Relaxed structures from a DFT study of Al at the Σ3 (111)[1-10] symmetric tilt grain boundary (coherent twin) in fcc Cu

They can include metastable forms and reference structures, such as a clean host or a free molecule. Learned potentials proposed many of the starting structures, and made any amorphous part.

A bicrystal and its third vector (AlCu143), relaxed in r2SCAN:
144
Lattice="7.5851 -4.3793 0 7.5851 4.3793 0 0 0 24.7772" pbc="T T T"
Cu 5.037 -2.178 0
Cu 7.566 -2.179 0
Cu 10.095 -2.179 0
Cu 1.245 0.011 0
Cu 3.774 0.011 0
Cu 6.302 0.011 0
Cu 8.83 0.01 0
Cu 11.359 0.011 0
Cu 13.887 0.011 0
Cu 5.039 2.201 0
Cu 7.567 2.2 0
Cu 10.094 2.2 0
Cu 6.301 -2.908 2.066
Cu 8.831 -2.909 2.066
Cu 2.51 -0.72 2.066
Cu 5.038 -0.719 2.067
Cu 7.566 -0.72 2.067
Cu 10.095 -0.72 2.067
Cu 12.623 -0.719 2.067
Cu 3.775 1.471 2.066
Cu 6.303 1.47 2.067
Cu 8.831 1.469 2.066
Cu 11.359 1.47 2.067
Cu 7.566 3.66 2.066
Cu 7.566 -3.639 4.125
Cu 3.774 -1.449 4.126
Cu 6.302 -1.449 4.128
Cu 8.831 -1.45 4.126
Cu 11.36 -1.449 4.128
Cu 2.511 0.74 4.125
Cu 5.039 0.741 4.128
Cu 7.567 0.74 4.128
Cu 10.095 0.74 4.128
Cu 12.623 0.741 4.128
Cu 6.303 2.93 4.126
Cu 8.831 2.929 4.125
Cu 5.038 -2.179 6.189
Cu 7.567 -2.18 6.188
Cu 10.096 -2.18 6.188
Cu 1.247 0.01 6.183
Cu 3.775 0.011 6.188
Cu 6.303 0.01 6.19
Cu 8.832 0.008 6.189
Cu 11.36 0.01 6.19
Cu 13.888 0.011 6.188
Cu 5.041 2.201 6.189
Cu 7.568 2.199 6.188
Cu 10.095 2.199 6.188
Cu 6.3 -2.908 8.249
Cu 8.832 -2.911 8.246
Cu 2.51 -0.72 8.246
Cu 3.779 1.472 8.249
Cu 8.832 1.465 8.249
Cu 7.569 3.66 8.246
Cu 5.037 -0.718 8.251
Cu 7.567 -0.723 8.251
Cu 10.097 -0.723 8.251
Cu 12.627 -0.718 8.251
Cu 6.307 1.47 8.251
Cu 11.357 1.47 8.251
Cu 7.561 -3.636 10.307
Cu 8.832 -1.451 10.314
Cu 3.775 -1.45 10.314
Cu 6.298 -1.448 10.314
Cu 11.366 -1.448 10.314
Cu 2.519 0.744 10.307
Cu 5.045 0.743 10.314
Cu 7.569 0.733 10.314
Cu 10.096 0.733 10.314
Cu 12.62 0.743 10.314
Cu 6.304 2.929 10.314
Cu 8.832 2.921 10.307
Cu 5.042 -2.181 12.389
Cu 7.561 -2.169 12.389
Cu 10.104 -2.169 12.389
Al 1.247 0.01 12.389
Cu 3.789 0.01 12.389
Cu 6.304 0.01 12.389
Cu 8.833 0.012 12.389
Cu 11.361 0.009 12.389
Cu 13.876 0.01 12.389
Cu 5.038 2.198 12.389
Cu 7.562 2.187 12.389
Cu 10.103 2.187 12.389
Cu 7.561 -3.636 14.47
Cu 8.832 -1.451 14.463
Cu 3.775 -1.45 14.463
Cu 6.298 -1.448 14.463
Cu 11.366 -1.448 14.463
Cu 2.519 0.744 14.47
Cu 5.045 0.743 14.463
Cu 7.569 0.733 14.463
Cu 10.096 0.733 14.463
Cu 12.62 0.743 14.463
Cu 6.304 2.929 14.463
Cu 8.832 2.921 14.47
Cu 6.3 -2.908 16.529
Cu 8.832 -2.911 16.531
Cu 2.51 -0.72 16.531
Cu 5.037 -0.718 16.526
Cu 7.567 -0.723 16.526
Cu 10.097 -0.723 16.526
Cu 12.627 -0.718 16.526
Cu 3.779 1.472 16.529
Cu 6.307 1.47 16.526
Cu 8.832 1.465 16.529
Cu 11.357 1.47 16.526
Cu 7.569 3.66 16.531
Cu 5.038 -2.179 18.588
Cu 7.567 -2.18 18.59
Cu 10.096 -2.18 18.59
Cu 1.247 0.01 18.594
Cu 3.775 0.011 18.59
Cu 6.303 0.01 18.588
Cu 8.832 0.008 18.589
Cu 11.36 0.01 18.588
Cu 13.888 0.011 18.59
Cu 5.041 2.201 18.589
Cu 7.568 2.199 18.59
Cu 10.095 2.199 18.59
Cu 6.302 -1.449 20.65
Cu 11.36 -1.449 20.65
Cu 5.039 0.741 20.65
Cu 7.567 0.74 20.65
Cu 10.095 0.74 20.65
Cu 12.623 0.741 20.65
Cu 7.566 -3.639 20.652
Cu 3.774 -1.449 20.651
Cu 8.831 -1.45 20.651
Cu 2.511 0.74 20.652
Cu 6.303 2.93 20.651
Cu 8.831 2.929 20.652
Cu 6.301 -2.908 22.712
Cu 8.831 -2.909 22.712
Cu 2.51 -0.72 22.712
Cu 5.038 -0.719 22.711
Cu 7.566 -0.72 22.711
Cu 10.095 -0.72 22.711
Cu 12.623 -0.719 22.711
Cu 3.775 1.471 22.712
Cu 6.303 1.47 22.711
Cu 8.831 1.469 22.712
Cu 11.359 1.47 22.711
Cu 7.566 3.66 22.712

A bicrystal and its third vector (AlCu71), relaxed in r2SCAN:
72
Lattice="5.0567 4.3793 0 -2.5284 4.3793 0 -0.0001 0.0001 24.7979" pbc="T T T"
Cu -0.008 2.196 0.001
Cu 2.521 2.196 0.001
Cu -1.272 4.386 0.001
Cu 1.257 4.386 0.001
Cu 3.785 4.386 0.001
Cu 2.52 6.576 0.001
Cu 1.258 1.467 2.067
Cu -0.006 3.656 2.068
Cu 2.521 3.657 2.068
Cu 1.258 5.846 2.067
Cu 3.786 5.846 2.067
Cu 2.522 8.036 2.067
Cu -0.005 0.736 4.128
Cu -1.269 2.924 4.128
Cu 1.259 2.924 4.129
Cu -0.005 5.114 4.128
Cu 2.523 5.114 4.128
Cu 1.258 7.304 4.127
Cu -0.003 2.193 6.191
Cu 2.525 2.193 6.191
Cu -1.267 4.383 6.189
Cu 1.261 4.383 6.192
Cu 3.789 4.382 6.188
Cu 2.524 6.573 6.188
Cu 3.787 5.839 8.248
Cu 1.261 1.461 8.253
Cu -0.003 3.651 8.254
Cu 2.525 3.651 8.256
Cu 1.262 5.842 8.254
Cu 2.525 8.03 8.251
Cu -0.009 0.732 10.311
Cu -1.27 2.915 10.312
Cu 1.263 2.922 10.322
Cu 0.003 5.113 10.315
Cu 2.524 5.11 10.318
Cu 1.26 7.3 10.321
Cu -0.012 2.192 12.4
Cu 2.527 2.201 12.4
Al -1.273 4.383 12.4
Cu 1.264 4.384 12.4
Cu 3.775 4.387 12.4
Cu 2.513 6.564 12.4
Cu -0.009 0.732 14.489
Cu -1.27 2.915 14.488
Cu 1.263 2.922 14.478
Cu 0.003 5.113 14.486
Cu 2.524 5.11 14.482
Cu 1.26 7.3 14.479
Cu 1.261 1.461 16.547
Cu -0.003 3.651 16.546
Cu 2.525 3.651 16.544
Cu 1.262 5.842 16.547
Cu 2.525 8.031 16.549
Cu 3.787 5.84 16.552
Cu -0.003 2.193 18.609
Cu 2.525 2.194 18.609
Cu -1.267 4.383 18.612
Cu 1.261 4.383 18.608
Cu 3.789 4.382 18.612
Cu 2.524 6.573 18.612
Cu -0.005 0.736 20.672
Cu -1.269 2.924 20.672
Cu 1.259 2.925 20.671
Cu -0.005 5.115 20.672
Cu 2.523 5.115 20.672
Cu 1.258 7.304 20.673
Cu 1.258 1.467 22.733
Cu -0.007 3.657 22.733
Cu 2.521 3.657 22.732
Cu 1.258 5.847 22.733
Cu 3.785 5.847 22.733
Cu 2.522 8.036 22.733

A bicrystal and its third vector (AlCu35), relaxed in r2SCAN:
36
Lattice="3.7926 2.1896 0 -3.7926 2.1896 0 -0.0001 0.0001 24.8212" pbc="T T T"
Cu -2.54 2.197 0
Cu -0.011 2.197 0
Cu 2.517 2.197 0
Cu -1.275 1.467 2.065
Cu 1.253 1.468 2.064
Cu -0.011 3.657 2.065
Cu -0.012 0.738 4.124
Cu -1.276 2.928 4.124
Cu 1.252 2.927 4.124
Cu -2.541 2.198 6.18
Cu -0.012 2.198 6.184
Cu 2.516 2.198 6.184
Cu -1.278 1.469 8.244
Cu 1.252 1.467 8.244
Cu -0.011 3.659 8.244
Cu -0.013 0.74 10.308
Cu -1.275 2.929 10.308
Cu 1.252 2.927 10.308
Al -2.54 2.198 12.411
Cu -0.012 2.199 12.411
Cu 2.517 2.199 12.411
Cu -0.013 0.74 14.515
Cu -1.275 2.929 14.515
Cu 1.252 2.928 14.515
Cu -1.278 1.469 16.578
Cu 1.252 1.467 16.578
Cu -0.011 3.659 16.578
Cu -2.541 2.198 18.642
Cu -0.012 2.198 18.638
Cu 2.516 2.198 18.638
Cu -0.012 0.738 20.698
Cu -1.276 2.928 20.698
Cu 1.252 2.928 20.698
Cu -1.276 1.468 22.758
Cu 1.252 1.468 22.758
Cu -0.012 3.657 22.758
